Relaxed surfaces of NiZn3 (P63/mmc)

Miller indices refer to the conventional cell with roughly a = 5.2 Å, c = 4.3 Å. A slab's termination, or an adsorbate's site, needn't be the most stable one. Unless it was free, the lattice is the bulk crystal's, which may come from another functional.

A (10-10) slab (4 Ni and 12 Zn atoms), relaxed in RPBE:
16
Lattice="4.3279 0 0 0 5.3953 0 0 0 21.7291" pbc="T T F"
Zn 3.246 1.396 7.053
Zn 3.246 4 7.053
Zn 1.082 0 7.56
Ni 1.082 2.698 7.809
Zn 3.246 2.698 9.343
Ni 3.246 0 9.365
Zn 1.082 1.291 10.016
Zn 1.082 4.104 10.016
Zn 3.246 1.291 11.713
Zn 3.246 4.104 11.713
Ni 1.082 0 12.364
Zn 1.082 2.698 12.386
Ni 3.246 2.698 13.92
Zn 3.246 0 14.169
Zn 1.082 1.396 14.676
Zn 1.082 4 14.676

A (10-10) slab with CO added as an adsorbate (1 C, 8 Ni, 1 O and 24 Zn atoms), relaxed in RPBE with the first 16 atoms held:
34
Lattice="4.3279 5.3953 0 -4.3279 5.3953 0 0 0 21.7291" pbc="T T F"
Zn -1.082 1.396 5.803
Zn -1.082 4 5.803
Zn -1.082 6.791 5.803
Zn -1.082 9.395 5.803
Zn -3.246 5.395 6.31
Zn 1.082 5.395 6.31
Ni 1.082 2.698 6.559
Ni 1.082 8.093 6.559
Zn -1.082 2.698 8.093
Ni -1.082 5.395 8.115
Ni 3.246 5.395 8.115
Zn -1.082 8.093 8.093
Zn -3.246 4.104 8.766
Zn 1.082 4.104 8.766
Zn -3.246 6.686 8.766
Zn 1.082 6.686 8.766
Zn -1.081 4.111 10.447
Zn 3.247 6.68 10.445
Zn 3.248 4.074 10.502
Zn -1.08 6.716 10.502
Zn 1.089 2.697 11.135
Ni -3.243 5.397 11.073
Ni 1.086 5.393 11.073
Zn 1.078 8.092 11.136
Ni -1.081 2.696 12.656
Zn -1.075 5.41 12.854
Zn 3.253 5.389 12.851
Ni -1.066 8.098 13.021
Zn 1.005 1.368 13.381
Zn -3.15 4.038 13.367
Zn 1.002 4.028 13.379
Zn 1.175 6.753 13.37
C -1.06 8.11 14.781
O -1.057 8.118 15.948

A (10-10) slab (8 Ni and 24 Zn atoms), relaxed in RPBE with the first 16 atoms held:
32
Lattice="4.3279 5.3953 0 -4.3279 5.3953 0 0 0 21.7291" pbc="T T F"
Zn -1.082 1.396 5.803
Zn -1.082 4 5.803
Zn -1.082 6.791 5.803
Zn -1.082 9.395 5.803
Zn -3.246 5.395 6.31
Zn 1.082 5.395 6.31
Ni 1.082 2.698 6.559
Ni 1.082 8.093 6.559
Zn -1.082 2.698 8.093
Ni -1.082 5.395 8.115
Ni 3.246 5.395 8.115
Zn -1.082 8.093 8.093
Zn -3.246 4.104 8.766
Zn 1.082 4.104 8.766
Zn -3.246 6.686 8.766
Zn 1.082 6.686 8.766
Zn -1.082 4.104 10.453
Zn 3.246 4.104 10.452
Zn -1.082 6.687 10.452
Zn 3.246 6.686 10.452
Zn 1.082 2.698 11.127
Ni -3.246 5.395 11.105
Ni 1.082 5.395 11.105
Zn 1.082 8.093 11.127
Ni -1.08 2.698 12.658
Ni -1.08 8.093 12.659
Zn -1.08 5.396 12.903
Zn 3.248 5.395 12.903
Zn 1.084 1.395 13.417
Zn 1.084 4.001 13.417
Zn 1.084 6.79 13.417
Zn 1.084 9.396 13.417
